Relaxed structures from a DFT study of an N dangling bond (backed by two Si) near the interface of Si3N4 on Si(111)

They can include metastable forms and reference structures, such as a clean host or a free molecule. Learned potentials proposed many of the starting structures, and made any amorphous part.

A periodic cell (H49N166Si344, charge -1), relaxed in HSE06:
559
Lattice="11.5491 13.3358 0 -11.5491 13.3358 0 -0.9832 0.6514 26.3475" pbc="T T T"
Si -4.109 6.496 0.432
Si -0.413 6.669 0.407
Si -4.102 19.836 0.448
Si 1.624 16.718 0.489
Si -0.39 20.025 0.469
Si 3.581 6.855 0.558
Si 1.794 10.142 0.633
Si 3.622 20.265 0.562
Si 1.788 23.537 0.645
Si -0.27 0.369 0.682
Si 1.635 3.442 0.671
Si -5.86 10.217 0.716
Si 5.687 10.19 0.706
Si -0.3 13.638 0.724
Si -6.245 16.914 0.704
Si 5.288 16.925 0.711
Si 3.512 13.514 0.779
Si -8.032 13.569 0.766
Si -2.218 10.233 0.917
Si -2.219 23.581 0.921
Si -2.209 3.398 1.012
Si -2.183 16.715 0.991
Si -4.04 13.514 1.146
Si 7.52 13.518 1.108
Si -0.232 8.979 1.223
Si 1.657 19.021 1.18
Si -0.222 22.344 1.248
Si 1.614 5.719 1.274
Si -4.069 8.851 1.376
Si 7.489 8.851 1.385
Si -7.862 9.109 1.449
Si 3.697 9.056 1.42
Si -9.947 12.425 1.466
Si -6.071 12.42 1.547
Si 1.596 12.369 1.475
Si 5.497 12.396 1.531
Si -6.094 19.083 1.512
Si 5.454 19.096 1.514
Si -2.217 5.675 1.582
Si -8.027 15.735 1.647
Si 3.495 15.713 1.576
Si -4.265 15.805 1.6
Si 7.269 15.801 1.603
Si -2.207 18.997 1.589
Si -0.205 15.738 1.712
Si -0.235 2.424 1.762
Si -2.095 12.416 1.794
Si 9.48 12.448 1.759
Si 1.659 5.71 3.721
Si -0.221 9.007 3.698
Si 1.679 19.028 3.663
Si -0.216 22.357 3.706
Si -4.093 8.984 3.782
Si 3.645 9.039 3.792
Si 7.457 8.981 3.786
Si -7.908 9.061 3.809
Si -9.906 12.409 3.844
Si 1.641 12.385 3.85
Si -2.192 5.725 3.922
Si -6.054 12.418 3.888
Si 5.501 12.409 3.874
Si 3.561 15.724 3.918
Si -4.148 15.756 3.941
Si 7.39 15.752 3.941
Si -2.188 19.048 3.926
Si -6.03 19.084 3.879
Si 5.519 19.087 3.879
Si 9.442 12.399 4.048
Si -7.967 15.728 3.969
Si -0.232 15.715 4.022
Si -0.252 2.38 4.059
Si -2.111 12.389 4.075
Si 1.7 21.245 4.528
Si 1.696 7.921 4.556
Si -2.144 7.956 4.621
Si -7.97 11.281 4.606
Si -4.117 11.25 4.595
Si 3.587 11.262 4.591
Si 7.441 11.251 4.584
Si -0.221 17.965 4.648
Si 3.576 17.958 4.63
Si -2.139 21.288 4.612
Si -0.24 4.633 4.673
Si 3.575 4.633 4.651
Si -6.017 7.96 4.668
Si 5.533 7.954 4.671
Si -0.206 11.202 4.677
Si -6.039 14.623 4.735
Si -2.205 14.639 4.746
Si 1.679 14.584 4.74
Si 5.492 14.621 4.708
Si -4.123 17.963 4.709
Si 7.426 17.964 4.703
Si -0.203 24.555 4.67
Si -9.871 14.596 4.755
Si 9.329 14.635 4.762
Si 1.695 7.92 6.944
Si 3.596 11.271 6.942
Si 1.694 21.248 6.922
Si -4.106 4.617 7.05
Si -0.261 4.611 7.033
Si -2.169 7.944 6.985
Si -6.031 7.958 7.021
Si 5.517 7.956 7.026
Si -7.955 11.279 6.95
Si -4.132 11.279 6.971
Si -0.23 11.268 7.019
Si 7.419 11.279 6.962
Si -7.958 17.945 7.034
Si -0.252 17.945 7.014
Si 3.589 17.939 7.016
Si -2.167 21.278 6.977
Si -0.231 24.61 7.012
Si -9.87 14.608 7.097
Si -6.024 14.624 7.077
Si -2.205 14.619 7.095
Si 1.68 14.603 7.086
Si 5.511 14.621 7.058
Si 9.333 14.615 7.105
Si -4.104 17.954 7.053
Si -2.193 10.177 7.714
Si 1.696 10.15 7.726
Si -2.192 23.512 7.704
Si 1.693 23.483 7.711
Si -4.111 6.842 7.788
Si -0.234 6.832 7.766
Si 3.607 6.817 7.813
Si -6.047 10.189 7.795
Si 5.505 10.187 7.792
Si -11.81 13.513 7.844
Si -7.934 13.472 7.802
Si -0.258 13.51 7.842
Si 3.612 13.465 7.796
Si 1.658 16.845 7.846
Si 3.606 20.15 7.794
Si -4.107 20.179 7.788
Si -0.231 20.164 7.753
Si -2.193 3.497 7.871
Si 1.656 3.514 7.855
Si -4.131 13.486 7.875
Si 7.404 13.485 7.87
Si -2.185 16.836 7.862
Si 5.532 16.848 7.857
Si -6.013 16.853 7.869
Si -2.199 10.179 10.037
Si 1.689 10.18 10.049
Si -2.2 23.514 10.027
Si 1.687 23.516 10.035
Si -4.138 6.827 10.138
Si -0.236 6.818 10.112
Si -7.918 13.464 10.133
Si 3.627 13.459 10.131
Si -4.133 20.165 10.137
Si -0.234 20.154 10.101
Si -2.208 3.474 10.247
Si 1.644 3.519 10.232
Si 3.624 6.787 10.181
Si -6.054 10.189 10.159
Si 5.494 10.187 10.159
Si -11.806 13.55 10.212
Si -0.255 13.548 10.214
Si -2.203 16.812 10.24
Si 5.563 16.845 10.244
Si 1.644 16.853 10.224
Si 3.62 20.124 10.162
Si -4.144 13.48 10.267
Si 7.394 13.479 10.262
Si -5.98 16.849 10.254
Si -0.253 9.078 10.722
Si -0.253 22.414 10.709
Si -7.991 9.027 10.833
Si 3.559 9.026 10.847
Si -4.105 9.064 10.837
Si -7.937 15.696 10.835
Si 3.608 15.692 10.833
Si -4.104 22.401 10.836
Si -2.197 5.737 10.87
Si -9.856 12.395 10.875
Si -2.172 12.364 10.892
Si 1.692 12.393 10.886
Si 9.371 12.365 10.879
Si -2.192 19.074 10.868
Si 1.679 5.755 11.019
Si 1.681 19.091 11.005
Si -0.279 2.439 11.124
Si -6.075 12.362 11.113
Si 5.469 12.358 11.116
Si -0.279 15.776 11.12
Si -5.997 19.064 11.114
Si 5.54 19.061 11.101
Si -4.1 15.683 11.166
Si 7.439 15.681 11.165
Si -0.29 9.079 13.01
Si -0.288 22.422 12.997
Si -7.942 15.694 13.131
Si 3.592 15.686 13.132
Si 3.467 22.39 13.147
Si -2.21 5.8 13.189
Si 3.464 9.043 13.162
Si -4.161 9.081 13.156
Si -2.171 12.341 13.214
Si 9.372 12.348 13.199
Si 1.664 12.446 13.222
Si -9.883 12.457 13.21
Si -2.198 19.141 13.188
Si -4.16 22.418 13.155
Si 1.76 5.803 13.409
Si 1.766 19.148 13.393
Si -6.152 12.325 13.549
Si 5.57 19.074 13.546
Si -0.304 2.567 13.562
Si 5.389 12.314 13.553
Si -4.076 15.641 13.643
Si 7.452 15.639 13.639
Si -0.303 15.907 13.558
Si -5.95 19.077 13.561
Si -2.196 8.042 13.879
Si -0.205 11.25 13.902
Si -2.189 21.383 13.871
Si -0.205 24.597 13.883
Si -6.126 8.098 14.001
Si 5.428 8.098 14.012
Si -4.106 11.248 14.015
Si 7.444 11.25 14.01
Si -9.878 14.708 14.032
Si 1.656 14.698 14.033
Si 1.514 8.06 14.085
Si -7.903 17.823 14.084
Si 3.624 17.813 14.089
Si 1.521 21.409 14.07
Si -0.272 5.029 14.209
Si -8.164 11.129 14.171
Si 3.381 11.115 14.189
Si -0.257 18.375 14.202
Si -3.946 4.659 14.321
Si -2.014 14.395 14.305
Si 9.518 14.402 14.292
Si 5.3 14.544 14.342
Si -6.222 14.557 14.34
Si -3.907 17.988 14.342
H -3.926 11.053 15.484
H 7.631 11.053 15.478
N -1.887 8.219 15.597
N -6.171 8.712 15.62
N 5.385 8.716 15.63
N 0.147 11.219 15.638
N -1.872 21.557 15.587
N 0.144 24.569 15.619
N -9.57 14.786 15.735
N 1.937 14.779 15.742
N -7.997 17.218 15.684
N 3.494 17.208 15.69
N -0.582 5.869 15.815
N 1.018 8.426 15.803
N 2.994 10.445 15.829
N -8.552 10.463 15.81
N 9.816 13.563 15.842
H -4.427 15.461 15.801
H 7.029 15.483 15.783
N -0.539 19.212 15.814
N 1.032 21.78 15.788
N -1.702 13.575 15.863
N -3.523 4.832 16.016
H -2.201 9.109 15.97
N -3.429 18.123 16.029
H -2.185 22.446 15.962
N -6.747 14.577 16.068
N 4.756 14.557 16.068
H -5.417 8.37 16.21
H 6.15 8.389 16.215
Si -0.444 7.611 16.32
Si 1.32 10.098 16.336
Si -8.185 15.584 16.306
Si 3.325 15.57 16.313
Si -0.424 20.958 16.307
Si 1.324 23.456 16.317
H -10.011 14.135 16.386
H 1.527 14.097 16.381
H -0.39 3.186 16.644
Si -1.894 5.017 16.614
Si -7.251 9.585 16.63
Si -1.812 18.341 16.646
Si 4.293 9.563 16.651
Si -0.585 12.388 16.678
H -0.263 16.524 16.682
Si -0.598 25.735 16.656
N -1.379 3.374 16.754
N -4.357 15.562 16.811
N 7.106 15.595 16.791
N -1.236 16.728 16.869
Si 8.733 13.327 17.18
Si -2.784 13.364 17.206
Si 7.042 17.293 17.238
N -4.504 13.008 17.287
N 7.009 12.996 17.264
Si -4.41 17.258 17.26
Si -7.489 17.729 17.272
Si 3.979 17.73 17.281
Si -5.589 14.487 17.383
Si 5.919 14.48 17.382
H 3.243 7.601 17.53
H -3.368 7.906 17.543
N -5.882 17.934 17.485
N 5.579 17.978 17.492
H 3.227 20.976 17.517
H -3.351 21.219 17.528
H -8.043 12.434 17.573
H 3.527 12.383 17.614
H 2.041 5.437 17.666
N 5.206 10.548 17.719
N -6.338 10.584 17.685
N -1.888 11.903 17.669
N -10.921 13.07 17.725
H 1.948 18.775 17.689
N -1.892 25.23 17.653
N 3.661 8.487 17.805
N 0.651 13.035 17.757
N 3.662 21.852 17.793
N -8.26 16.217 17.882
N 3.246 16.2 17.895
N 2.981 5.535 18.029
N 0.985 10.388 18.035
N 2.893 18.863 18.043
N -0.699 21.503 18.035
N 0.985 23.757 18.015
N -2.015 5.807 18.141
N -0.72 8.147 18.052
Si -4.942 11.509 18.063
Si 6.593 11.495 18.056
Si -2.003 2.706 18.204
H -11.261 13.907 18.192
H 0.312 13.87 18.226
N -1.959 19.155 18.156
Si -1.873 16.044 18.296
Si -2.289 7.433 18.404
N -2.143 14.371 18.437
N 9.316 14.368 18.397
Si -2.261 20.78 18.391
N -3.708 10.362 18.545
N 7.843 10.356 18.524
N 3.222 12.127 18.545
N -8.342 12.171 18.505
N -3.343 16.944 18.641
N 8.1 16.956 18.61
Si 1.557 11.913 18.738
Si -10.009 11.959 18.708
H -1.605 5.322 18.929
H -1.495 18.71 18.938
H 0.055 3.551 19.011
N 5.115 14.75 19.027
N -6.398 14.776 19.015
Si 0.089 22.689 19.033
Si 0.081 9.324 19.054
Si -2.311 11.213 19.145
Si -2.314 24.544 19.132
Si 4.448 11.125 19.232
Si -7.114 11.167 19.177
H 0.19 16.816 19.175
N -0.668 2.902 19.286
Si -7.116 8.394 19.307
Si 4.444 8.364 19.314
N -5.427 8.124 19.388
Si -7.755 15.913 19.446
N -0.574 16.214 19.447
N -5.41 21.436 19.368
N 5.884 12.05 19.509
N -5.682 12.072 19.501
H -4.201 14.434 19.547
H 7.296 14.385 19.54
Si 3.753 15.884 19.459
Si 3.103 5.569 19.744
Si -4.201 9.252 19.697
Si 3.057 18.922 19.75
Si -4.204 22.583 19.673
Si -2.848 14.006 19.944
Si 8.67 13.995 19.928
H -9.906 15.187 19.931
N -3.085 7.766 20
N -1.209 10.157 20.012
H 1.688 14.93 19.964
N -3.058 21.12 19.984
N -1.206 23.493 19.998
N 3.695 20.471 20.145
Si -3.834 4.153 20.156
N 3.728 7.111 20.165
Si -5.976 13.594 20.181
Si 5.597 13.574 20.193
Si -3.728 17.504 20.177
N -4.991 5.413 20.299
N -7.438 9.829 20.265
N 4.118 9.769 20.309
N -2.959 12.331 20.312
N 8.588 12.32 20.3
N -7.44 17.507 20.257
N 4.029 17.497 20.273
N -4.906 18.743 20.283
N 1.187 22.36 20.346
N 1.187 8.981 20.359
N -10.055 11.996 20.441
N 1.535 6.107 20.474
Si -4.735 7.01 20.482
N 1.528 11.938 20.476
N 2.461 15.287 20.516
N -9.077 15.371 20.487
N 1.518 19.464 20.544
Si -4.694 20.342 20.463
Si 2.2 7.654 20.827
H -2.466 7.829 20.816
Si 2.198 21.046 20.832
H -2.457 21.228 20.806
Si -1.182 3.182 20.877
N -2.361 4.452 20.928
N -2.235 17.857 20.936
Si -1.152 16.487 21.016
N 9.18 15.148 21.114
N -4.34 9.945 21.227
N 7.198 9.927 21.209
N -2.359 15.148 21.157
N 6.705 16.536 21.206
N -4.747 16.571 21.232
Si 5.468 17.741 21.23
Si -6.01 17.753 21.227
N 4.394 12.937 21.299
N -7.197 13.012 21.285
Si 1.35 10.453 21.383
Si 1.364 23.85 21.366
N 0.189 3.937 21.595
Si -8.811 12.576 21.63
N -4.966 13.987 21.567
N 6.615 13.967 21.591
Si 0.524 5.558 21.722
Si 7.728 11.543 21.703
Si -3.816 11.566 21.719
Si 2.799 12.45 21.664
Si -1.364 10.117 21.792
N 0.355 17.255 21.796
Si -1.334 23.441 21.777
Si 0.683 18.915 21.92
Si -7.787 9.684 22.033
Si -3.919 15.291 21.974
Si 7.64 15.319 21.96
Si 3.723 9.526 22.095
N -4.973 20.681 22.134
N -5.023 7.363 22.152
Si 2.117 15.254 22.228
Si -9.4 15.422 22.205
N -0.988 6.341 22.251
N -8.809 10.983 22.331
N 2.665 8.102 22.425
N 2.733 10.856 22.363
N 2.716 21.635 22.375
Si -2.113 5.05 22.481
N 0.132 10.409 22.52
Si -2.086 18.366 22.528
N -0.817 19.541 22.543
Si -4.942 22.298 22.536
N 0.149 23.784 22.512
Si -4.941 8.986 22.557
N -2.434 11.21 22.617
Si 5.519 13.136 22.597
Si -6.062 13.16 22.58
N -2.435 24.501 22.587
N -1.996 8.744 22.757
N 2.47 13.637 22.807
N -9.187 13.761 22.766
N -1.926 22.036 22.753
N -6.297 18.335 22.869
N 5.161 18.329 22.868
N -5.034 11.9 23.002
N 6.521 11.853 23.006
N 5.07 9.483 23.085
N -6.473 9.565 23.059
H 2.644 18.863 23.094
N 0.637 15.239 23.19
N -8.049 16.033 23.181
N -3.523 5.459 23.292
N 1.319 5.605 23.284
N -10.719 15.695 23.273
N 3.362 16.01 23.259
N -3.448 18.847 23.329
N 1.717 19.242 23.283
Si -5.095 6.104 23.378
N -1.574 16.925 23.391
Si -5.045 19.448 23.383
Si 0.125 16.841 23.483
N -1.405 3.906 23.574
Si 0.38 4.02 23.603
Si -1.126 7.464 23.551
N 7.917 15.349 23.649
N -3.71 15.221 23.669
Si -1.056 20.818 23.657
Si 1.821 7.251 23.759
Si -2.655 9.961 23.808
Si 1.981 20.901 23.774
Si -2.645 23.258 23.779
N -6.579 13.904 24.035
N 5.031 13.945 24.024
Si 3.353 14.404 24.048
Si -8.234 14.466 24.015
Si -7.092 17.21 23.991
Si 4.409 17.184 24.008
N 0.368 8.135 24.091
N -4.273 9.559 24.093
Si 5.931 10.619 24.065
Si -5.618 10.67 24.07
N 0.431 21.557 24.137
N -4.258 22.856 24.069
Si 0.188 9.869 24.164
Si 0.188 23.291 24.17
Si 6.453 14.928 24.537
Si -2.277 2.813 24.571
Si -5.174 14.865 24.565
Si -2.399 15.991 24.583
H 3.784 7.609 24.892
N -1.368 10.163 24.914
H -9.534 11.217 24.949
Si 0.625 15.041 24.901
Si -10.864 15.311 24.926
N -5.879 16.345 24.876
N 5.657 16.36 24.868
N -1.381 23.508 24.9
Si -3.188 5.68 24.96
H 2.068 11.047 24.952
Si -3.163 19.036 25.009
H 3.914 21.311 24.967
N -4.81 6.447 25.137
N -1.873 6.854 25.072
N -1.845 20.215 25.139
N 2.826 7.409 25.157
H -6.627 12.262 25.212
H 5.014 12.25 25.234
N 0.656 16.819 25.156
H -5.171 16.999 25.199
H 6.331 17.051 25.191
N -4.783 19.784 25.153
N 2.969 21.005 25.171
N -1.091 1.603 25.332
N 1.154 10.738 25.254
H -1.362 11.101 25.294
H -8.29 18.767 25.331
H 3.309 18.839 25.333
N 1.131 24.175 25.26
H -1.422 24.434 25.303
N 0.719 3.662 25.358
N 5.058 11.239 25.37
N -6.499 11.263 25.382
N 2.199 14.333 25.394
N -9.334 14.455 25.391
N -1.164 14.799 25.351
N -7.653 17.982 25.398
N 3.869 18 25.402
N -3.022 4.057 25.625
H -3.88 13.307 25.602
H 7.753 13.37 25.578
N -2.971 17.367 25.593
H -3.393 11.284 25.83
H 8.143 11.264 25.829
N 7.125 14.119 25.833
N -4.456 14.096 25.864
